Relaxed crystal structures

CsTh2Ni6Si6 (I4/mmm), relaxed in r2SCAN:
{"group": "I4/mmm", "cell": {"a": 4.081, "c": 32.991}, "sites": [["Cs", "2a", 0, 0, 0], ["Th", "4e", 0, 0, 0.3199], ["Ni", "8g", 0, 0.5, 0.1065], ["Ni", "4d", 0, 0.5, 0.25], ["Si", "4e", 0, 0, 0.4223], ["Si", "4e", 0, 0, 0.1395], ["Si", "4e", 0, 0, 0.2153]]}

CsTh2Co2Ni4Si4As2 (I4/mmm), relaxed in r2SCAN:
{"group": "I4/mmm", "cell": {"a": 4.07, "c": 32.966}, "sites": [["Cs", "2a", 0, 0, 0], ["Th", "4e", 0, 0, 0.3198], ["Ni", "8g", 0, 0.5, 0.1066], ["Co", "4d", 0, 0.5, 0.25], ["As", "4e", 0, 0, 0.4274], ["Si", "4e", 0, 0, 0.1399], ["Si", "4e", 0, 0, 0.2168]]}
